Relaxed structures from a DFT study of Na on Ga's site at the threading screw (c-type) dislocation in GaN (P63mc)

They can include metastable forms and reference structures, such as a clean host or a free molecule. Learned potentials proposed many of the starting structures, and made any amorphous part.

The defect in the dipole's cell (Ga335N336Na), relaxed in r2SCAN with forces of up to 0.15 eV/Å left:
672
Lattice="17.5781 -19.2567 2.5678 20.6375 19.2567 -2.5087 0 0 10.3674" pbc="T T T"
N 15.389 13.306 -1.387
N 16.973 10.532 -1.335
N 23.317 10.56 -1.308
N 24.901 13.326 -1.292
N 20.144 10.551 -1.242
N 18.556 13.313 -1.18
N 21.729 13.321 -1.154
N 23.305 16.09 -0.982
Ga 13.75 8.708 -0.918
Ga 26.523 8.729 -0.904
N 20.14 16.082 -0.924
Ga 15.349 11.462 -0.807
Ga 15.343 5.955 -0.66
Ga 24.92 5.994 -0.7
Ga 16.942 8.707 -0.684
Ga 23.329 8.729 -0.676
Ga 24.927 11.475 -0.737
Ga 20.135 8.719 -0.601
Ga 18.537 11.463 -0.615
Ga 21.732 11.47 -0.596
Ga 16.942 14.219 -0.567
Ga 18.539 5.966 -0.513
Ga 21.731 5.98 -0.523
Ga 23.325 14.22 -0.504
Ga 23.322 3.248 -0.36
Ga 20.131 14.211 -0.447
Ga 16.949 3.217 -0.33
Ga 20.139 3.229 -0.285
N 4.252 3.241 -0.245
Ga 18.54 16.954 -0.212
Ga 21.717 16.962 -0.208
Ga 12.195 0.465 0.018
Ga 15.379 0.471 -0.011
Ga 18.559 0.474 -0.001
Ga 21.731 0.486 0.001
N 32.822 3.215 0.011
N 7.497 3.229 0.062
N 9.264 0.389 0.234
Ga 2.637 2.286 0.24
Ga 23.375 -2.268 0.385
Ga 5.83 2.285 0.358
Ga 34.48 2.271 0.405
N 28.273 -3.15 0.539
Ga 13.82 -2.281 0.478
N 9.052 5.948 0.506
N 31.245 5.983 0.454
Ga 26.59 -2.226 0.622
N 29.627 3.258 0.581
Ga 31.275 2.258 0.665
N 10.618 8.702 0.7
N 29.658 8.732 0.72
Ga 24.98 -5.025 0.783
N 8.95 -3.147 0.773
N 10.741 3.214 0.81
Ga 32.879 5.025 0.844
N 7.433 -5.927 0.914
Ga 12.241 -5.021 0.903
Ga 10.633 -2.241 0.935
Ga 9.052 2.386 0.874
Ga 7.395 5.03 0.877
N 28.069 5.966 0.9
N 12.222 5.946 0.973
N 13.792 8.702 1.039
Ga 10.65 -7.768 1.133
Ga 26.569 -7.783 1.09
N 26.487 8.73 1.052
N 15.393 11.446 1.147
Ga 28.171 -4.995 1.202
Ga 8.987 7.777 1.154
N 24.902 11.494 1.219
N 5.82 -3.166 1.317
N 26.52 3.155 1.288
Ga 29.732 5.055 1.282
N 15.371 5.923 1.297
N 24.909 5.948 1.255
N 16.966 8.689 1.27
N 23.317 8.717 1.278
N 18.556 11.467 1.339
Ga 29.746 -7.777 1.444
Ga 9.063 -4.984 1.358
N 31.448 -3.121 1.441
N 28.67 0.474 1.422
N 13.799 3.139 1.436
Ga 10.584 5.026 1.393
N 18.552 5.934 1.441
N 21.732 5.945 1.432
N 20.141 8.706 1.352
N 21.729 11.478 1.357
N 16.987 14.238 1.388
Ga 7.478 -7.77 1.489
Ga 12.166 7.79 1.539
Ga 28.116 7.807 1.524
N 20.144 14.236 1.507
N 23.313 14.25 1.451
N 34.557 -3.158 1.56
Ga 29.834 -2.223 1.639
N 16.969 3.168 1.627
N 23.339 3.178 1.598
Ga 13.76 10.546 1.65
Ga 31.359 -5 1.705
N 7.165 -0.372 1.665
Ga 28.212 2.366 1.741
N 20.151 3.181 1.671
Ga 26.523 10.566 1.706
N 18.564 16.998 1.743
N 21.724 17.002 1.746
Ga 5.878 -5.032 1.784
N 4.17 -0.392 1.812
N 29.685 -0.186 1.829
Ga 26.538 5.054 1.779
Ga 15.346 7.789 1.838
Ga 24.933 7.809 1.831
Ga 15.38 13.264 1.842
Ga 7.399 -2.252 1.89
N 1.034 -0.41 1.868
N 36.087 -0.408 1.946
N 32.911 -0.346 1.912
N 15.406 0.398 1.944
N 24.91 0.41 1.931
Ga 13.751 5.032 1.867
Ga 16.948 10.534 1.893
Ga 23.334 10.559 1.922
Ga 24.93 13.317 1.936
N 12.247 0.293 1.973
N 18.572 0.422 1.955
N 21.736 0.432 1.959
Ga 18.543 7.795 1.994
Ga 21.737 7.806 1.992
Ga 20.138 10.55 1.988
Ga 12.226 2.223 2.051
Ga 16.946 5.047 2.094
Ga 23.338 5.061 2.066
Ga 18.541 13.292 2.052
Ga 21.735 13.301 2.075
Ga 4.255 -2.281 2.194
Ga 32.958 -2.275 2.227
N 2.623 2.351 2.196
Ga 20.141 5.056 2.154
Ga 23.328 16.054 2.246
N 15.411 -16.014 2.318
N 18.616 -16.021 2.26
N 17.007 -2.335 2.275
N 20.193 -2.325 2.259
N 23.387 -2.325 2.348
Ga 8.806 0.345 2.309
Ga 15.375 2.292 2.314
Ga 24.948 2.319 2.256
N 5.807 2.378 2.307
Ga 20.137 16.039 2.303
N 13.832 -2.359 2.43
Ga 18.555 2.305 2.391
Ga 21.743 2.318 2.386
N 34.452 2.359 2.364
N 17.008 -13.284 2.506
N 20.214 -13.285 2.515
N 18.606 -5.072 2.483
N 21.802 -5.069 2.535
N 18.609 -10.549 2.607
N 17.008 -7.813 2.628
N 20.208 -7.81 2.617
N 15.414 -5.079 2.58
N 26.602 -2.365 2.6
Ga 2.608 0.46 2.599
Ga 5.72 0.473 2.589
N 31.225 2.412 2.645
N 13.796 -13.289 2.652
N 23.426 -13.29 2.695
N 15.404 -10.552 2.682
N 21.813 -10.55 2.687
N 24.997 -5.079 2.739
Ga 13.838 -0.456 2.75
Ga 16.99 -0.451 2.696
Ga 20.148 -0.446 2.699
Ga 23.274 -0.439 2.73
Ga 34.514 0.454 2.713
Ga 37.669 0.452 2.684
Ga 17.023 -16.975 2.814
N 13.812 -7.814 2.79
N 23.407 -7.811 2.758
Ga 31.424 0.531 2.77
N 8.966 2.27 2.83
N 7.421 5.057 2.83
N 32.848 5.081 2.799
N 25.016 -10.551 2.921
N 12.205 -10.532 2.9
N 12.23 -5.09 2.855
N 10.677 -2.421 2.895
Ga 26.178 -0.593 2.902
N 26.604 -7.791 3.046
Ga 18.599 -3.205 2.976
Ga 21.773 -3.203 3.016
Ga 4.205 3.21 2.982
Ga 15.427 -14.223 3.13
Ga 18.611 -14.223 3.065
N 10.609 -7.771 3.09
Ga 15.435 -3.21 3.063
Ga 10.715 -0.534 3.106
N 9.027 7.761 3.111
Ga 21.795 -14.222 3.152
Ga 17.018 -11.471 3.238
Ga 20.201 -11.47 3.243
Ga 17.02 -5.963 3.202
Ga 20.197 -5.959 3.183
N 28.209 -5.02 3.163
Ga 24.947 -3.23 3.194
Ga 32.884 3.205 3.232
N 29.635 5.024 3.246
Ga 15.428 -8.721 3.339
Ga 18.609 -8.716 3.257
Ga 21.791 -8.716 3.326
Ga 23.375 -5.963 3.315
N 9.01 -4.992 3.319
Ga 7.378 3.177 3.274
Ga 13.83 -11.468 3.383
Ga 23.385 -11.47 3.406
N 7.434 -7.755 3.447
N 29.784 -7.796 3.402
Ga 13.849 -5.973 3.379
Ga 12.298 -3.24 3.361
N 10.628 4.971 3.354
Ga 24.978 -8.712 3.543
N 12.206 7.752 3.496
N 28.07 7.792 3.48
Ga 12.24 -8.701 3.563
Ga 26.572 -5.946 3.615
N 29.901 -2.262 3.64
N 13.793 10.532 3.605
Ga 10.658 -11.455 3.668
Ga 10.653 -5.933 3.721
N 31.41 -5.071 3.676
N 5.847 -4.982 3.742
N 27.942 2.245 3.678
N 26.463 5.035 3.734
Ga 8.979 5.921 3.73
Ga 31.294 5.946 3.685
N 26.49 10.561 3.662
Ga 28.225 -3.197 3.75
N 7.431 -2.172 3.849
Ga 29.655 3.192 3.84
N 13.797 4.987 3.825
N 15.379 7.764 3.793
N 24.899 7.798 3.785
N 16.973 10.53 3.844
N 15.417 13.289 3.771
Ga 9.064 -8.693 3.891
Ga 28.156 -8.714 3.874
N 18.557 7.777 3.946
N 21.728 7.792 3.945
Ga 10.571 8.693 3.927
Ga 29.703 8.72 3.947
N 20.143 10.551 3.941
N 23.317 10.559 3.875
N 24.9 13.326 3.892
Ga 29.756 -5.969 4.045
Ga 9.079 -3.166 3.979
N 12.242 2.177 3.997
Ga 10.566 3.139 4.002
N 16.967 5.013 4.048
N 23.306 5.036 4.019
N 18.554 13.314 4.007
N 21.727 13.322 4.03
Ga 7.478 -5.931 4.142
N 4.26 -2.234 4.15
N 20.141 5.026 4.107
Ga 28.11 5.969 4.127
N 33.02 -2.232 4.177
N 24.867 2.271 4.208
Ga 12.155 5.934 4.2
N 23.297 16.091 4.202
N 15.381 2.248 4.268
N 18.555 2.266 4.346
N 21.724 2.274 4.339
Ga 13.753 8.705 4.269
Ga 26.523 8.727 4.281
N 20.119 16.085 4.257
Ga 31.405 -3.27 4.405
Ga 15.353 11.462 4.397
Ga 24.926 11.475 4.447
Ga 5.899 -3.177 4.543
N 5.852 0.534 4.521
Ga 26.497 3.254 4.516
Ga 15.343 5.954 4.524
Ga 24.921 5.987 4.485
Ga 16.943 8.706 4.5
Ga 23.33 8.727 4.507
N 2.653 0.502 4.551
N 37.692 0.495 4.639
Ga 20.135 8.719 4.583
Ga 18.535 11.462 4.569
Ga 21.732 11.47 4.587
Ga 16.932 14.209 4.634
Ga 29.89 -0.604 4.667
N 13.772 -0.508 4.706
N 16.969 -0.49 4.651
N 20.144 -0.483 4.653
N 23.295 -0.478 4.682
N 31.437 0.491 4.7
N 34.541 0.502 4.668
Ga 13.741 3.203 4.659
Ga 18.539 5.966 4.67
Ga 21.731 5.98 4.661
Ga 20.128 14.213 4.738
Ga 23.323 14.22 4.68
N 17.011 -16.915 4.772
Ga 34.54 -3.231 4.793
N 26.36 -0.487 4.761
Ga 27.961 0.553 4.763
Ga 23.318 3.247 4.822
N 18.586 -3.229 4.93
Ga 7.507 -0.404 4.904
N 4.252 3.239 4.938
Ga 16.948 3.218 4.854
Ga 20.136 3.229 4.899
N 18.606 -14.175 5.019
N 15.385 -3.233 5.019
N 21.782 -3.228 4.97
Ga 4.262 -0.452 5.047
Ga 18.508 16.949 4.987
Ga 21.705 16.961 4.975
N 15.409 -14.174 5.085
N 21.802 -14.168 5.105
N 20.199 -5.968 5.136
N 24.974 -3.238 5.145
Ga 1.069 -0.464 5.098
Ga 32.984 -0.513 5.147
N 10.464 -0.406 5.087
N 17.005 -11.441 5.191
N 20.205 -11.441 5.195
N 18.604 -8.705 5.209
N 16.998 -5.969 5.155
Ga 36.115 -0.479 5.179
Ga 12.194 0.466 5.202
Ga 15.376 0.471 5.173
Ga 18.553 0.475 5.186
Ga 21.712 0.488 5.199
Ga 24.831 0.538 5.21
N 7.495 3.225 5.245
N 32.834 3.23 5.193
N 13.804 -11.442 5.337
N 15.401 -8.706 5.292
N 21.805 -8.711 5.279
N 13.792 -5.964 5.335
N 23.399 -5.975 5.27
N 12.164 -3.206 5.324
N 23.407 -11.453 5.36
N 9.263 0.387 5.418
Ga 2.638 2.286 5.424
Ga 15.428 -16.052 5.546
Ga 18.607 -16.051 5.488
N 12.198 -8.702 5.52
N 25.006 -8.725 5.498
Ga 16.995 -2.283 5.504
Ga 20.174 -2.281 5.488
Ga 5.829 2.283 5.541
N 10.608 -11.463 5.625
N 26.597 -5.97 5.571
Ga 23.35 -2.275 5.571
Ga 34.482 2.264 5.587
N 31.234 5.963 5.641
Ga 17.016 -13.3 5.736
Ga 20.195 -13.299 5.744
N 10.59 -5.936 5.68
Ga 18.6 -5.038 5.713
N 28.199 -3.207 5.685
Ga 13.818 -2.281 5.662
N 9.048 5.938 5.688
Ga 18.606 -10.546 5.838
N 9.021 -8.701 5.847
N 28.191 -8.736 5.829
Ga 20.197 -7.793 5.848
Ga 15.419 -5.038 5.811
Ga 21.781 -5.038 5.765
Ga 26.516 -2.311 5.837
Ga 31.295 2.259 5.842
N 29.591 3.188 5.785
Ga 13.837 -13.299 5.878
Ga 23.377 -13.306 5.921
Ga 15.424 -10.547 5.911
Ga 21.79 -10.55 5.916
Ga 17.014 -7.793 5.859
N 10.606 8.679 5.882
N 29.657 8.728 5.903
Ga 13.83 -7.791 6.021
Ga 23.38 -7.8 5.988
N 29.767 -5.972 5.985
Ga 24.957 -5.046 5.979
N 8.948 -3.147 5.958
N 10.74 3.21 5.994
Ga 32.884 5.027 6.03
Ga 24.976 -10.562 6.148
Ga 12.239 -10.544 6.129
N 7.432 -5.927 6.098
Ga 12.24 -5.022 6.087
Ga 10.631 -2.242 6.119
Ga 9.051 2.384 6.058
Ga 7.391 5.025 6.06
N 28.065 5.96 6.08
N 12.221 5.94 6.157
N 13.792 8.688 6.223
N 26.488 8.727 6.236
Ga 10.649 -7.77 6.317
Ga 26.561 -7.801 6.269
Ga 8.978 7.765 6.338
N 15.415 11.403 6.344
Ga 28.135 -5.044 6.39
N 31.372 -3.177 6.359
N 24.905 5.952 6.439
N 24.903 11.493 6.402
Ga 9.062 -4.984 6.542
N 5.817 -3.166 6.501
N 26.498 3.17 6.472
Ga 29.715 5.021 6.458
N 15.372 5.918 6.481
N 16.974 8.672 6.454
N 20.143 8.704 6.536
N 23.317 8.718 6.461
N 18.562 11.462 6.523
N 21.732 11.476 6.54
Ga 29.736 -7.799 6.646
N 13.799 3.137 6.621
Ga 10.583 5.022 6.576
N 18.555 5.927 6.625
N 21.732 5.945 6.615
N 16.975 14.228 6.586
N 23.315 14.25 6.635
Ga 7.478 -7.771 6.673
N 34.515 -3.168 6.74
Ga 29.68 -2.319 6.732
Ga 12.163 7.785 6.721
Ga 28.117 7.801 6.707
N 20.146 14.233 6.691
N 7.163 -0.371 6.85
N 16.97 3.165 6.811
N 23.333 3.18 6.779
Ga 13.757 10.539 6.822
Ga 31.337 -5.08 6.867
N 29.592 -0.239 6.926
N 28.239 0.343 6.853
Ga 28.139 2.284 6.943
N 20.152 3.177 6.855
Ga 26.525 10.564 6.89
N 18.593 16.993 6.933
N 21.734 17.002 6.928
Ga 5.877 -5.032 6.968
N 4.167 -0.392 6.997
Ga 26.533 5.055 6.962
Ga 15.347 7.785 7.021
Ga 24.932 7.81 7.015
Ga 15.342 13.254 7.008
Ga 7.396 -2.252 7.074
N 1.027 -0.41 7.053
N 32.878 -0.365 7.087
N 36.069 -0.413 7.136
N 15.408 0.397 7.129
N 18.579 0.42 7.141
Ga 13.751 5.029 7.051
Ga 16.96 10.517 7.078
Ga 23.336 10.559 7.105
Ga 24.932 13.316 7.12
N 12.248 0.292 7.157
N 21.761 0.426 7.152
N 24.958 0.417 7.15
Ga 12.226 2.222 7.236
Ga 23.337 5.062 7.249
Ga 18.548 7.787 7.178
Ga 21.739 7.806 7.176
Ga 20.142 10.549 7.171
Ga 18.535 13.292 7.232
Ga 16.947 5.044 7.277
Ga 20.144 5.052 7.338
Ga 21.736 13.299 7.258
N 18.618 -16.021 7.443
Ga 4.25 -2.281 7.378
N 20.188 -2.326 7.443
Ga 32.889 -2.309 7.447
Ga 24.941 2.324 7.448
N 2.622 2.35 7.38
Ga 23.333 16.055 7.429
N 15.412 -16.021 7.502
N 17.006 -2.335 7.459
N 23.372 -2.325 7.526
Ga 8.804 0.345 7.495
Ga 15.376 2.291 7.498
N 34.45 2.339 7.544
N 5.806 2.379 7.491
Ga 20.149 16.038 7.486
N 13.831 -2.36 7.614
Ga 18.557 2.303 7.576
Ga 21.746 2.312 7.57
N 17.006 -13.286 7.69
N 20.213 -13.286 7.698
N 18.603 -5.072 7.667
N 21.795 -5.067 7.72
N 13.798 -13.286 7.835
N 18.607 -10.549 7.791
N 17.006 -7.813 7.812
N 20.205 -7.81 7.801
N 15.413 -5.08 7.764
N 26.551 -2.364 7.784
Ga 2.603 0.46 7.784
Ga 5.718 0.473 7.773
N 31.238 2.415 7.837
N 23.424 -13.294 7.878
N 15.404 -10.551 7.865
N 21.81 -10.552 7.87
N 23.399 -7.811 7.943
N 24.981 -5.066 7.933
Ga 13.84 -0.457 7.934
Ga 16.995 -0.452 7.88
Ga 26.559 -0.469 7.893
Ga 20.165 -0.446 7.882
Ga 23.346 -0.439 7.912
Ga 34.484 0.427 7.921
Ga 37.658 0.448 7.872
Ga 31.375 0.533 7.875
Ga 17.026 -16.975 8
N 13.81 -7.816 7.974
N 12.229 -5.091 8.039
N 8.965 2.27 8.014
N 7.421 5.058 8.014
N 32.853 5.079 7.985
N 25.008 -10.562 8.104
N 12.2 -10.538 8.085
N 10.677 -2.421 8.079
Ga 18.61 -14.223 8.249
N 26.582 -7.818 8.225
Ga 15.434 -3.21 8.247
Ga 18.598 -3.204 8.16
Ga 21.772 -3.197 8.199
Ga 4.204 3.211 8.166
Ga 15.425 -14.225 8.314
Ga 21.793 -14.224 8.336
N 10.609 -7.772 8.274
N 28.162 -5.094 8.342
Ga 10.715 -0.534 8.289
N 9.028 7.764 8.297
Ga 17.016 -11.472 8.422
Ga 20.199 -11.47 8.427
Ga 18.607 -8.716 8.441
Ga 17.018 -5.963 8.385
Ga 20.194 -5.958 8.367
Ga 24.941 -3.19 8.385
Ga 32.895 3.2 8.417
N 29.645 5.053 8.414
Ga 15.427 -8.721 8.523
Ga 21.786 -8.716 8.51
Ga 23.368 -5.959 8.499
N 9.01 -4.992 8.503
Ga 12.298 -3.24 8.544
Ga 7.378 3.178 8.459
N 10.627 4.971 8.538
Ga 13.83 -11.468 8.567
Ga 23.379 -11.475 8.59
N 29.747 -7.855 8.594
N 7.435 -7.757 8.63
Ga 13.848 -5.975 8.563
N 29.7 -2.444 8.579
Ga 12.238 -8.704 8.747
Ga 24.962 -8.726 8.727
N 31.397 -5.324 8.71
N 12.204 7.753 8.68
N 28.072 7.798 8.664
Ga 10.652 -11.466 8.85
Ga 26.538 -5.98 8.802
N 13.791 10.532 8.783
N 26.491 10.563 8.845
Ga 10.653 -5.934 8.904
N 5.848 -4.982 8.925
Ga 28.116 -3.282 8.925
N 27.971 2.321 8.902
N 26.463 5.054 8.917
Ga 8.979 5.924 8.914
Ga 31.301 5.957 8.863
N 7.432 -2.171 9.032
Ga 29.678 3.235 9.006
N 13.796 4.987 9.009
N 15.377 7.765 8.978
N 24.898 7.804 8.969
Ga 9.064 -8.696 9.074
Ga 28.131 -8.742 9.062
N 18.556 7.777 9.131
N 21.728 7.793 9.129
Ga 10.573 8.7 9.112
Ga 29.706 8.723 9.13
Ga 29.757 -6.003 9.212
Ga 9.08 -3.166 9.162
N 12.242 2.177 9.182
Ga 10.565 3.139 9.186
N 16.967 5.013 9.232
N 23.307 5.037 9.203
Ga 7.479 -5.931 9.325
N 4.264 -2.233 9.333
N 33.144 -2.139 9.316
Ga 29.801 -0.767 9.281
N 20.141 5.026 9.291
Ga 28.115 5.977 9.309
N 24.878 2.288 9.398
Ga 12.155 5.935 9.383
N 15.382 2.248 9.452
N 18.557 2.266 9.53
N 21.728 2.276 9.524
Na 31.34 -3.369 9.646
Ga 5.901 -3.177 9.726
N 2.65 0.502 9.736
N 5.852 0.536 9.705
Ga 26.5 3.281 9.704
N 16.973 -0.49 9.834
N 20.155 -0.482 9.836
N 37.681 0.496 9.824
Ga 28.044 0.595 9.839
Ga 13.741 3.203 9.843
N 13.774 -0.508 9.89
N 23.321 -0.477 9.865
N 26.46 -0.441 9.892
N 31.289 0.382 9.873
N 34.511 0.525 9.87
N 17.01 -16.918 9.956
Ga 34.526 -3.209 9.961
N 18.593 -3.227 10.115
Ga 7.508 -0.403 10.088
N 18.606 -14.176 10.203
N 15.389 -3.232 10.203
N 21.799 -3.222 10.157
Ga 4.261 -0.451 10.23
N 15.408 -14.18 10.268
N 21.802 -14.168 10.289
N 17.001 -5.968 10.339
N 20.206 -5.965 10.321
N 25.023 -3.203 10.348
Ga 1.062 -0.464 10.279
Ga 32.929 -0.528 10.303
N 10.465 -0.406 10.27
Ga 24.894 0.514 10.318
N 17.006 -11.442 10.375
N 20.207 -11.44 10.38
N 18.606 -8.704 10.393
Ga 36.091 -0.48 10.352
N 23.409 -11.45 10.545
N 13.806 -11.442 10.522
N 15.403 -8.705 10.476
N 21.81 -8.706 10.464
N 13.794 -5.962 10.519
N 23.413 -5.964 10.456
N 12.166 -3.206 10.508
Ga 15.424 -16.061 10.728
Ga 18.605 -16.052 10.672
N 12.2 -8.699 10.702
N 25.012 -8.718 10.685
Ga 17 -2.282 10.688
Ga 20.184 -2.279 10.671
N 10.613 -11.455 10.806
N 26.621 -5.953 10.763
Ga 17.016 -13.303 10.919
Ga 20.195 -13.298 10.928
N 10.591 -5.935 10.864
Ga 18.604 -5.037 10.897
Ga 21.79 -5.034 10.948
Ga 18.607 -10.546 11.021
N 9.022 -8.698 11.03
N 28.191 -8.729 11.022
Ga 17.015 -7.792 11.043
Ga 20.2 -7.791 11.032
Ga 15.421 -5.037 10.995
Ga 13.84 -13.3 11.063
Ga 23.377 -13.304 11.106
Ga 15.425 -10.547 11.095
Ga 21.792 -10.547 11.1
Ga 13.832 -7.789 11.204
Ga 23.387 -7.792 11.172
N 29.802 -5.937 11.188
Ga 24.978 -10.556 11.333
Ga 12.243 -10.54 11.312
